Relaxed surfaces of Bi4Se2Te (R-3m)

Miller indices refer to the conventional cell with roughly a = 4.3 Å, c = 40.9 Å. A slab's termination, or an adsorbate's site, needn't be the most stable one. Unless it was free, the lattice is the bulk crystal's, which may come from another functional.

A (0001) slab (4 Bi, 2 Se and 1 Te atoms), relaxed in r2SCAN+D4 with the first 3 atoms held:
7
Lattice="4.3373 0 0 -2.1686 3.7562 0 0 0 25.7506" pbc="T T F"
Te 2.169 1.252 10.754
Bi 0 0 12.815
Se 0 2.504 14.278
Se 0 0 7.227
Bi 0 2.504 8.654
Bi 2.169 1.252 16.766
Bi 0 0 18.456

A (10-11) slab (16 Bi, 8 Se and 4 Te atoms), relaxed in r2SCAN+D4:
28
Lattice="4.3373 0 0 -2.1686 13.9034 0 0 0 30.0361" pbc="T T F"
Se 2.168 9.953 7.445
Bi -0.001 11.444 8.257
Te 0 0.102 9.241
Bi 0.001 5.212 9.253
Bi 2.169 7.217 9.952
Bi 2.167 2.095 10.373
Se -0.001 10.56 10.876
Se 0 3.685 11.59
Bi 2.168 12.29 11.771
Bi 2.168 6.205 12.805
Te 2.168 0.447 13.026
Bi 0 8.128 13.654
Bi 0 2.512 14.496
Se 2.169 10.913 14.505
Se 2.169 4.005 15.531
Bi 0 12.407 15.54
Bi 0 6.791 16.382
Te 0 0.567 17.01
Bi 2.169 8.713 17.231
Bi 2.169 2.629 18.265
Se 0 11.233 18.446
Se 0.001 4.358 19.16
Bi 2.17 12.823 19.663
Bi 2.168 7.701 20.084
Te 2.169 0.913 20.795
Bi -0.001 9.706 20.783
Bi 0.001 3.474 21.779
Se 2.169 4.965 22.591

A (1 0 -1 13) slab (20 Bi, 10 Se and 5 Te atoms), relaxed in r2SCAN+D4 with the first 14 atoms held:
35
Lattice="4.3373 0 0 -2.1686 21.3699 0 0 0 27.9275" pbc="T T F"
Bi 0 19.28 11.576
Bi 2.169 7.329 12.098
Te 2.169 16.991 12.334
Bi 0 5.283 12.571
Bi 0 14.702 13.093
Se 2.169 12.8 13.396
Se 2.169 2.673 13.707
Bi 0 0.771 14.01
Bi 0 10.19 14.532
Te 0 19.852 14.768
Bi 2.169 8.144 15.005
Bi 2.169 17.563 15.527
Se 0 15.661 15.83
Se 0 5.534 16.141
Bi 2.169 1.449 7.455
Bi 2.169 20.827 8.105
Se 0 18.173 8.983
Bi 2.169 16.257 9.411
Bi 0 4.555 9.643
Te 0 14.061 9.992
Bi 2.169 2.555 10.276
Bi 2.169 11.631 10.767
Se 2.169 21.115 10.94
Se 0 9.968 11.241
Bi 2.169 13.043 16.54
Bi 2.169 3.635 16.62
Te 0 1.264 17.168
Bi 0 11.178 17.426
Bi 0 20.288 17.983
Se 2.169 18.404 18.236
Se 2.169 8.305 18.49
Bi 0 6.585 18.732
Te 2.169 4.084 19.642
Bi 0 1.809 20.207
Se 0 21.265 20.57

A (11-29) slab (24 Bi, 12 Se and 6 Te atoms), relaxed in r2SCAN+D4 with the first 16 atoms held:
42
Lattice="7.5124 0 0 -1.2521 15.2991 0 0 0 25.7725" pbc="T T F"
Se 1.252 2.267 10.691
Te 6.26 13.455 11.156
Se 5.008 9.343 11.62
Bi 3.756 4.581 11.778
Bi 2.504 0.021 12.032
Bi 0 10.667 12.242
Bi 6.26 6.107 12.496
Se 5.008 1.345 12.654
Te 2.504 12.532 13.118
Se 1.252 8.421 13.583
Bi 0 3.659 13.741
Bi 5.008 14.398 13.995
Bi 3.756 9.745 14.205
Bi 2.504 5.185 14.458
Se 1.252 0.423 14.617
Te 6.26 11.61 15.081
Te 7.492 0.053 7.285
Bi 3.359 5.084 7.747
Se 5.011 11.047 7.845
Bi 2.263 1.55 8.273
Bi -0.247 12.426 8.266
Bi 5.091 7.471 8.487
Se 5.245 3.342 8.732
Te 2.533 14.454 9.093
Bi 7.065 5.366 9.605
Se 1.215 10.312 9.618
Bi 6.204 0.785 9.966
Bi 2.625 6.851 10.138
Bi 3.704 11.499 10.225
Se 4.961 7.334 15.404
Bi 3.815 2.741 15.678
Bi 0.222 8.961 16.101
Bi 1.298 13.397 16.067
Bi 7.01 4.481 16.646
Se 3.796 14.754 16.708
Te 2.503 10.595 17.022
Se 1.205 6.703 17.47
Bi 1.649 2.519 17.781
Bi 3.845 7.117 17.861
Bi 5.176 12.848 18.007
Bi 4.19 4.11 18.45
Se -0.06 14.146 18.365

A (1 0 -1 34) slab (36 Bi, 18 Se and 9 Te atoms), relaxed in r2SCAN+D4 with the first 35 atoms held:
63
Lattice="4.3373 0 0 0 44.7657 0 0 0 28.9079" pbc="T T F"
Bi 0 14.446 11.72
Se 0 19.661 11.877
Te 0 9.046 12.13
Bi 2.169 34.071 12.103
Bi 2.169 28.786 12.158
Se 0 43.196 12.383
Bi 0 3.646 12.541
Bi 2.169 18.018 12.882
Se 2.169 23.233 13.039
Te 2.169 12.618 13.292
Bi 0 32.358 13.319
Bi 0 37.643 13.265
Se 2.169 2.002 13.545
Bi 2.169 7.218 13.703
Bi 0 21.59 14.043
Se 0 26.805 14.201
Bi 2.169 41.215 14.427
Te 0 16.19 14.454
Bi 2.169 35.93 14.481
Se 0 5.574 14.707
Bi 0 10.79 14.864
Bi 2.169 25.162 15.205
Se 2.169 30.377 15.363
Bi 0 0.021 15.588
Te 2.169 19.762 15.616
Bi 0 39.502 15.643
Se 2.169 9.146 15.869
Bi 2.169 14.362 16.026
Bi 0 28.734 16.367
Se 0 33.949 16.525
Bi 2.169 3.593 16.75
Te 0 23.334 16.778
Bi 2.169 43.074 16.805
Se 0 12.718 17.03
Bi 0 17.934 17.188
Se 0 5.492 7.325
Se 2.169 9.044 8.323
Bi 2.169 3.852 8.497
Bi 0 7.414 9.266
Se 0 12.524 9.557
Te 0 2.003 9.823
Bi 2.169 26.719 9.966
Bi 2.169 10.9 10.52
Se 2.169 16.06 10.738
Bi 0 30.484 10.911
Te 2.169 5.54 10.97
Bi 0 25.318 11.512
Bi 2.169 44.759 11.564
Bi 2.169 32.388 17.344
Bi 0 7.005 17.821
Te 2.169 26.874 17.927
Bi 0 1.883 17.988
Se 2.169 16.285 18.165
Bi 2.169 21.477 18.39
Bi 2.169 10.568 18.56
Te 0 30.351 19.049
Bi 2.169 5.402 19.166
Se 0 19.851 19.352
Bi 0 24.986 19.61
Bi 0 9.096 20.015
Bi 2.169 28.558 20.46
Se 2.169 23.358 20.565
Se 0 26.903 21.578

A (1 1 -2 15) slab (28 Bi, 14 Se and 7 Te atoms), relaxed in r2SCAN+D4:
49
Lattice="7.5124 0 0 -1.2521 17.5873 0 0 0 25.6349" pbc="T T F"
Se 1.227 1.43 7.273
Te 2.363 5.925 7.572
Bi 1.32 8.667 7.557
Bi 0.22 15.519 7.85
Bi 3.611 2.395 8.051
Bi 2.333 13.267 8.099
Se 3.66 9.763 8.234
Se 4.919 0.158 8.899
Bi 4.825 7.312 8.906
Bi 5.034 14.457 9.233
Te 6.253 4.324 9.399
Bi -0.038 1.354 9.704
Bi 6.25 11.732 9.718
Se 0.021 8.388 9.954
Se 0.047 16.422 10.444
Bi 1.252 5.817 10.524
Bi 1.253 12.968 10.882
Te 2.549 2.896 10.976
Se 3.833 7.05 11.439
Bi 2.501 10.281 11.443
Bi 2.496 17.525 11.641
Bi 5.157 4.532 12.134
Se 3.711 15.034 12.418
Bi 4.99 11.657 12.462
Te 6.26 1.543 12.817
Se 0.045 5.638 13.217
Bi 6.278 9.015 13.173
Bi 6.111 16.14 13.501
Bi 1.26 3.148 13.994
Bi 1.255 10.392 14.192
Se -0.077 13.623 14.196
Te 2.459 0.189 14.659
Bi 2.503 7.704 14.753
Bi 2.504 14.855 15.111
Se 3.71 4.25 15.191
Se 3.735 12.285 15.681
Bi 5.046 1.732 15.931
Bi 5.019 8.94 15.917
Te 5.016 16.348 16.236
Bi 6.234 6.215 16.402
Se 0.089 2.927 16.736
Bi 6.444 13.36 16.729
Se 0.097 10.91 17.401
Bi 1.423 7.406 17.536
Bi 1.398 0.69 17.584
Bi 3.537 5.153 17.785
Bi 2.436 12.006 18.078
Te 1.394 14.748 18.062
Se 3.781 1.655 18.362

A (1 0 -1 28) slab (32 Bi, 16 Se and 8 Te atoms), relaxed in r2SCAN+D4 with the first 28 atoms held:
56
Lattice="4.3373 0 0 0 37.6934 0 0 0 28.8342" pbc="T T F"
Se 0 36.828 11.945
Bi 0 25.953 12.212
Te 0 9.745 12.347
Bi 0 15.16 12.271
Bi 0 4.33 12.424
Bi 0 31.23 12.483
Se 0 20.356 12.749
Se 2.169 2.628 13.325
Bi 2.169 29.446 13.592
Te 2.169 13.238 13.727
Bi 2.169 18.654 13.65
Bi 2.169 7.823 13.804
Bi 2.169 34.724 13.863
Se 2.169 23.849 14.129
Se 0 6.121 14.705
Bi 0 22.147 15.03
Bi 0 32.94 14.971
Te 0 16.732 15.107
Bi 0 0.524 15.243
Bi 0 11.317 15.184
Se 0 27.343 15.509
Se 2.169 9.615 16.085
Bi 2.169 25.641 16.41
Bi 2.169 36.433 16.351
Te 2.169 20.226 16.487
Bi 2.169 4.018 16.623
Bi 2.169 14.81 16.564
Se 2.169 30.836 16.889
Se 0 6.49 7.334
Bi 2.169 4.782 8.404
Se 2.169 9.974 8.547
Bi 0 8.292 9.387
Te 0 2.858 9.613
Bi 0 24.023 9.899
Se 0 13.369 9.99
Bi 2.169 11.697 10.848
Te 2.169 6.316 10.976
Bi 2.169 27.725 11.073
Bi 2.169 0.743 11.226
Se 2.169 16.823 11.383
Bi 2.169 22.53 11.358
Se 0 13.142 17.47
Bi 0 29.228 17.609
Bi 0 2.234 17.753
Bi 0 7.36 17.899
Te 0 23.69 17.855
Bi 0 18.274 17.981
Se 2.169 16.586 18.839
Bi 2.169 10.878 18.851
Bi 2.169 5.678 19.143
Te 2.169 27.088 19.183
Bi 2.169 21.703 19.418
Bi 0 9.32 20.213
Se 0 20.016 20.267
Bi 0 25.217 20.487
Se 2.169 23.493 21.499

A (10-14) slab (32 Bi, 16 Se and 8 Te atoms), relaxed in r2SCAN+D4:
56
Lattice="8.6746 0 0 0 14.7248 0 0 0 28.589" pbc="T T F"
Te 0 14.474 7.136
Bi 2.011 1.965 7.66
Bi 6.664 1.965 7.66
Se 0 3.764 8.045
Se 4.337 3.834 8.397
Bi 2.14 6.562 9.067
Bi 6.534 6.562 9.067
Bi 4.337 8.61 9.425
Bi 0 8.674 9.468
Se 2.193 11.608 9.565
Se 6.482 11.608 9.565
Bi 0 13.321 9.956
Bi 4.337 13.25 10.08
Te 2.136 1.14 10.653
Te 6.538 1.14 10.653
Bi 4.337 3.452 11.048
Bi 0 3.471 11.199
Se 2.167 5.387 11.605
Se 6.507 5.387 11.605
Bi 0 8.204 12.439
Bi 4.337 8.189 12.429
Bi 2.174 10.265 12.812
Bi 6.501 10.265 12.812
Se 4.337 13.095 12.885
Se 0 13.155 13.064
Bi 2.136 0.155 13.612
Bi 6.538 0.155 13.612
Te 0 2.573 14.105
Te 4.337 2.537 14.484
Bi 2.201 4.956 14.977
Bi 6.474 4.956 14.977
Se 4.337 6.68 15.525
Se 0 6.741 15.704
Bi 2.164 9.57 15.777
Bi 6.511 9.57 15.777
Bi 4.337 11.631 16.15
Bi 0 11.646 16.16
Se 2.17 14.448 16.984
Se 6.505 14.448 16.984
Bi 4.337 1.639 17.39
Bi 0 1.658 17.541
Te 2.201 3.97 17.936
Te 6.474 3.97 17.936
Bi 0 6.585 18.509
Bi 4.337 6.514 18.633
Se 2.144 8.227 19.024
Se 6.53 8.227 19.024
Bi 4.337 11.162 19.121
Bi 0 11.225 19.164
Bi 2.197 13.273 19.522
Bi 6.477 13.273 19.522
Se 0 1.277 20.192
Se 4.337 1.346 20.545
Bi 2.326 3.145 20.929
Bi 6.348 3.145 20.929
Te 4.337 5.361 21.453

A (10-14) slab (48 Bi, 24 Se and 12 Te atoms), relaxed in r2SCAN+D4:
84
Lattice="8.6746 0 0 0 14.7248 0 0 0 35.6536" pbc="T T F"
Te 0 14.269 7.1
Bi 1.999 1.841 7.603
Bi 6.675 1.841 7.603
Se 0 3.709 7.856
Se 4.337 3.729 8.017
Bi 2.146 6.624 8.898
Bi 6.529 6.624 8.898
Bi 4.337 8.649 9.476
Bi 0 8.693 9.485
Se 2.202 11.54 9.696
Se 6.473 11.54 9.696
Bi 0 13.274 9.989
Bi 4.337 13.184 10.23
Te 2.152 1.163 10.467
Te 6.522 1.163 10.467
Bi 4.337 3.491 10.788
Bi 0 3.522 10.993
Se 2.165 5.388 11.374
Se 6.51 5.388 11.374
Bi 0 8.101 12.448
Bi 4.337 8.097 12.454
Bi 2.165 10.155 12.928
Bi 6.509 10.155 12.928
Se 4.337 13.115 13.05
Se 0 13.192 13.114
Bi 2.132 0.234 13.67
Bi 6.542 0.234 13.67
Te 0 2.72 13.943
Te 4.337 2.7 13.978
Bi 2.204 4.987 14.89
Bi 6.471 4.987 14.89
Se 0 6.678 15.758
Se 4.337 6.699 15.787
Bi 2.163 9.475 15.883
Bi 6.512 9.475 15.883
Bi 0 11.528 16.356
Bi 4.337 11.511 16.356
Se 2.166 14.447 16.468
Se 6.509 14.447 16.468
Bi 0 1.537 17.146
Bi 4.337 1.55 17.067
Te 2.172 3.833 17.827
Te 6.503 3.833 17.827
Bi 0 6.128 18.507
Bi 4.337 6.116 18.587
Se 2.166 7.943 19.185
Se 6.509 7.943 19.185
Bi 0 10.862 19.297
Bi 4.337 10.88 19.298
Bi 2.163 12.916 19.77
Bi 6.512 12.916 19.77
Se 0 0.987 19.895
Se 4.337 0.967 19.867
Bi 2.204 2.678 20.763
Bi 6.471 2.678 20.763
Te 0 4.945 21.711
Te 4.337 4.965 21.676
Bi 2.132 7.432 21.984
Bi 6.542 7.432 21.984
Se 0 9.199 22.539
Se 4.337 9.275 22.604
Bi 2.165 12.235 22.726
Bi 6.509 12.235 22.726
Bi 0 14.289 23.205
Bi 4.337 14.294 23.199
Se 2.165 2.278 24.279
Se 6.51 2.278 24.279
Bi 0 4.144 24.661
Bi 4.337 4.175 24.866
Te 2.152 6.503 25.187
Te 6.522 6.503 25.187
Bi 4.337 9.207 25.423
Bi 0 9.117 25.664
Se 2.202 10.851 25.957
Se 6.473 10.851 25.957
Bi 0 13.697 26.169
Bi 4.337 13.741 26.177
Bi 2.146 1.042 26.756
Bi 6.529 1.042 26.756
Se 4.337 3.936 27.637
Se 0 3.956 27.798
Bi 1.999 5.825 28.05
Bi 6.675 5.825 28.05
Te 0 8.121 28.554
